Relaxed structures: Fm-3m HoTe(100) on Fm-3m Rh(100)

2 cells of HoTe(100) on 5 of Rh(100), with [010] along [01-3]; the film is strained by −1.5% and −1.5% in the plane and +0.5% along its normal. The learned potential PET-MAD placed the film on the substrate, for up to three pairs of terminations. DFT then relaxed up to 6 Å on each side of the interface, with the rest of the substrate held and the rest of the film rigid, and the same atoms of each slab alone.

The strained slab of Fm-3m HoTe(100) alone (8 Ho and 8 Te atoms), relaxed in r2SCAN+rVV10:
16
Lattice="2.6831 5.3662 0 -5.3662 2.6831 0 0 0 24" pbc="T T F"
Te -2.434 1.631 6.917
Te -3.776 5.655 6.917
Ho -5.118 2.972 7.682
Ho -1.093 4.314 7.682
Ho -2.435 1.631 10.008
Ho -3.776 5.655 10.008
Te -5.118 2.973 10.688
Te -1.094 4.314 10.688
Te -2.449 1.642 13.299
Te -3.791 5.667 13.299
Ho -5.13 2.98 14.016
Ho -1.105 4.322 14.016
Ho -2.448 1.641 16.32
Ho -3.79 5.666 16.32
Te -5.131 2.984 17.124
Te -1.106 4.325 17.124
